Relaxed crystal structures

MnO (Pm-3n), relaxed in r2SCAN+U:
{"group": "Pm-3n", "cell": {"a": 5.807}, "sites": [["Mn", "6c", 0.25, 0, 0.5], ["O", "6d", 0.25, 0.5, 0]]}
